Relaxed structures: Im-3m W(110) on P42/mnm Ti2N(110)

6 cells of W(110) on 2 of Ti2N(110), with [001] along [001]; the film is strained by +4.1% and −4.3% in the plane and +0.4% along its normal. The learned potential PET-MAD placed the film on the substrate, for up to three pairs of terminations. DFT then relaxed up to 6 Å on each side of the interface, with the rest of the substrate held and the rest of the film rigid, and the same atoms of each slab alone.

The interface (N16Ti32W36), relaxed in r2SCAN+rVV10:
84
Lattice="3.0236 0 0 0 13.9532 0 0 0 40.32" pbc="T T F"
N 3.022 6.972 7.349
N 3.022 13.948 7.349
Ti 1.511 1.412 7.567
N 1.51 3.483 7.551
Ti 1.512 5.556 7.568
Ti 1.511 8.388 7.567
N 1.51 10.459 7.551
Ti 1.512 12.533 7.568
Ti 0 3.485 8.818
Ti 0 10.462 8.818
Ti 0 6.972 9.509
Ti 0 13.949 9.509
Ti 1.512 2.065 10.922
N 3.023 3.486 10.9
Ti 1.511 4.904 10.925
N 1.512 6.972 10.931
Ti 1.512 9.042 10.922
N 3.023 10.463 10.9
Ti 1.511 11.881 10.925
N 1.512 13.948 10.931
Ti 0 0 12.319
Ti 0 6.977 12.319
Ti 0 3.488 12.969
Ti 0 10.465 12.969
N 0 0 14.388
Ti 1.512 1.419 14.388
N 1.512 3.488 14.388
Ti 1.512 5.558 14.388
N 0 6.977 14.388
Ti 1.512 8.396 14.388
N 1.512 10.465 14.388
Ti 1.512 12.534 14.388
Ti 3.011 3.434 15.78
Ti 0.013 10.411 15.779
Ti 3.018 0.107 16.468
Ti 0.006 7.083 16.468
Ti 1.476 4.971 17.702
Ti 1.547 11.947 17.702
N 2.983 3.533 17.818
N 0.04 10.51 17.817
N 1.49 0.065 17.934
Ti 1.461 2.143 17.918
N 1.533 7.042 17.933
Ti 1.563 9.119 17.916
Ti 0.038 6.908 19.327
Ti 2.986 13.884 19.327
Ti 2.783 3.945 19.836
Ti 0.24 10.92 19.836
W 2.322 1.257 21.733
W 0.701 8.234 21.733
W 2.142 5.935 21.769
W 0.881 12.911 21.769
W 0.871 3.551 21.983
W 2.152 10.528 21.984
W 0.791 1.225 24.047
W 2.231 8.202 24.048
W 2.279 3.573 24.118
W 0.742 5.91 24.053
W 0.744 10.549 24.118
W 2.28 12.886 24.053
W 2.273 1.238 26.298
W 0.766 3.566 26.332
W 2.27 5.896 26.307
W 0.749 8.214 26.298
W 2.257 10.542 26.332
W 0.752 12.873 26.307
W 0.756 1.241 28.553
W 2.268 3.566 28.553
W 0.756 5.892 28.553
W 2.268 8.218 28.553
W 0.756 10.543 28.553
W 2.268 12.869 28.553
W 2.27 1.238 30.787
W 0.759 3.564 30.787
W 2.27 5.889 30.787
W 0.759 8.215 30.787
W 2.27 10.54 30.787
W 0.759 12.866 30.787
W 0.762 1.237 32.953
W 2.274 3.563 32.953
W 0.762 5.888 32.953
W 2.274 8.214 32.953
W 0.762 10.539 32.953
W 2.274 12.865 32.953

The strained slab of Im-3m W(110) alone (W36), relaxed in r2SCAN+rVV10:
36
Lattice="3.0236 0 0 0 13.9532 0 0 0 25.6" pbc="T T F"
W 2.265 1.27 7.284
W 0.754 3.595 7.284
W 2.265 5.921 7.284
W 0.753 8.246 7.284
W 2.265 10.572 7.284
W 0.753 12.897 7.284
W 0.753 1.27 9.439
W 2.264 3.596 9.44
W 0.752 5.921 9.439
W 2.264 8.247 9.439
W 0.753 10.572 9.44
W 2.264 12.898 9.439
W 2.264 1.271 11.682
W 0.752 3.597 11.682
W 2.264 5.922 11.682
W 0.752 8.248 11.682
W 2.264 10.573 11.682
W 0.752 12.899 11.682
W 0.752 1.272 13.926
W 2.264 3.597 13.926
W 0.752 5.923 13.926
W 2.264 8.248 13.926
W 0.752 10.574 13.926
W 2.264 12.899 13.926
W 2.266 1.269 16.16
W 0.755 3.595 16.16
W 2.266 5.92 16.16
W 0.755 8.246 16.16
W 2.266 10.571 16.16
W 0.755 12.897 16.16
W 0.758 1.268 18.326
W 2.27 3.593 18.326
W 0.758 5.919 18.326
W 2.27 8.244 18.326
W 0.758 10.57 18.326
W 2.27 12.895 18.326

The interface (N16Ti32W36), relaxed in r2SCAN+rVV10:
84
Lattice="3.0236 0 0 0 13.9532 0 0 0 40.32" pbc="T T F"
Ti 0 6.96 7.229
Ti 0 13.937 7.229
N 0 3.478 8.504
N 1.512 6.969 8.519
N 0 10.454 8.504
N 1.512 13.946 8.519
Ti 1.512 2.092 8.597
Ti 1.513 4.868 8.601
Ti 1.512 9.069 8.597
Ti 1.513 11.845 8.601
Ti 0 6.971 9.959
Ti 0 13.947 9.959
Ti 3.023 3.485 10.63
Ti 3.023 10.462 10.63
Ti 1.512 1.411 12.028
N 1.512 3.483 12.037
Ti 1.512 5.558 12.029
N 0 6.974 12.024
Ti 1.512 8.388 12.028
N 1.512 10.46 12.037
Ti 1.512 12.534 12.029
N 0 13.951 12.024
Ti 0 3.488 13.436
Ti 0 10.465 13.436
Ti 0 0 14.086
Ti 0 6.977 14.086
Ti 1.512 4.918 15.441
Ti 1.512 11.905 15.431
N 1.498 0 15.549
Ti 1.502 2.065 15.523
N 3.018 3.483 15.47
N 1.526 6.976 15.525
Ti 1.522 9.05 15.531
N 0.005 10.464 15.468
Ti 0.029 6.919 16.962
Ti 2.996 13.903 16.988
Ti 3.003 3.596 17.506
Ti 0.02 10.626 17.5
N 1.483 3.558 18.849
N 1.537 10.554 18.841
Ti 1.599 8.452 18.922
Ti 1.425 1.455 19.018
N 0.082 7.05 19.113
N 2.946 0.066 19.201
Ti 1.569 5.653 19.177
Ti 1.458 12.641 19.265
Ti 2.973 3.441 20.207
Ti 0.041 10.388 20.19
W 0.224 7.271 21.242
W 2.813 0.303 21.438
W 2.178 4.989 22.079
W 0.883 11.891 22.083
W 1.05 2.503 22.217
W 1.99 9.406 22.202
W 0.852 0.183 24.149
W 2.21 7.155 24.183
W 0.761 4.869 24.319
W 2.299 11.842 24.298
W 2.376 2.523 24.351
W 0.679 9.49 24.359
W 2.296 0.197 26.495
W 2.288 4.859 26.531
W 0.761 7.175 26.508
W 0.769 11.841 26.526
W 0.801 2.516 26.552
W 2.258 9.502 26.55
W 0.772 0.202 28.764
W 2.284 2.528 28.764
W 0.772 4.853 28.764
W 2.284 7.179 28.764
W 0.772 9.505 28.764
W 2.284 11.83 28.764
W 2.287 0.2 30.997
W 0.775 2.525 30.997
W 2.287 4.851 30.997
W 0.775 7.176 30.997
W 2.287 9.502 30.997
W 0.775 11.828 30.997
W 0.779 0.198 33.163
W 2.291 2.524 33.163
W 0.779 4.85 33.163
W 2.291 7.175 33.163
W 0.779 9.501 33.163
W 2.291 11.826 33.163

The interface (N16Ti32W36), relaxed in r2SCAN+rVV10:
84
Lattice="3.0236 0 0 0 13.9532 0 0 0 40.32" pbc="T T F"
Ti 3.019 3.486 7.345
Ti 3.019 10.463 7.345
Ti 3.023 6.971 7.862
Ti 3.023 13.948 7.862
N 1.511 6.974 9.173
N 1.511 13.95 9.173
Ti 1.512 2.069 9.302
N 3.023 3.488 9.33
Ti 1.511 4.905 9.308
Ti 1.512 9.046 9.302
N 3.023 10.464 9.33
Ti 1.511 11.881 9.308
Ti 3.023 0.003 10.663
Ti 3.023 6.979 10.663
Ti 3.023 3.489 11.351
Ti 3.023 10.465 11.351
N 0 0 12.736
Ti 1.512 1.419 12.736
N 1.512 3.488 12.736
Ti 1.512 5.558 12.736
N 0 6.977 12.736
Ti 1.512 8.396 12.736
N 1.512 10.465 12.736
Ti 1.512 12.534 12.736
Ti 0 3.488 14.155
Ti 0 10.465 14.155
Ti 0 0 14.805
Ti 0 6.977 14.805
N 1.512 0.001 16.236
Ti 1.544 2.067 16.204
N 0.033 3.489 16.209
Ti 1.544 4.911 16.207
N 1.512 6.977 16.237
Ti 1.479 9.043 16.204
N 2.99 10.466 16.209
Ti 1.479 11.887 16.207
Ti 0 0.003 17.667
Ti 3.023 6.98 17.667
Ti 0.141 3.485 18.273
Ti 2.882 10.461 18.273
N 1.714 3.488 19.612
N 1.309 10.464 19.612
Ti 1.63 1.439 19.663
Ti 1.628 5.536 19.657
Ti 1.392 8.415 19.663
Ti 1.394 12.513 19.657
N 0 6.974 19.854
N 3.023 13.951 19.854
W 2.036 3.494 21.717
W 0.986 10.47 21.717
W 0.578 1.168 22
W 0.577 5.821 21.996
W 2.445 8.144 22
W 2.445 12.798 21.996
W 0.68 3.496 24.096
W 2.341 10.472 24.096
W 2.231 1.185 24.17
W 2.23 5.805 24.169
W 0.792 8.162 24.17
W 0.792 12.782 24.169
W 0.739 1.173 26.397
W 2.249 3.496 26.368
W 0.739 5.818 26.396
W 2.283 8.15 26.397
W 0.773 10.472 26.368
W 2.283 12.795 26.397
W 2.267 1.17 28.628
W 0.756 3.496 28.628
W 2.267 5.821 28.628
W 0.756 8.147 28.628
W 2.267 10.472 28.628
W 0.756 12.798 28.628
W 0.758 1.168 30.862
W 2.27 3.493 30.862
W 0.758 5.819 30.862
W 2.27 8.144 30.862
W 0.758 10.47 30.862
W 2.27 12.795 30.862
W 2.274 1.166 33.028
W 0.762 3.492 33.028
W 2.274 5.817 33.028
W 0.762 8.143 33.028
W 2.274 10.468 33.028
W 0.762 12.794 33.028
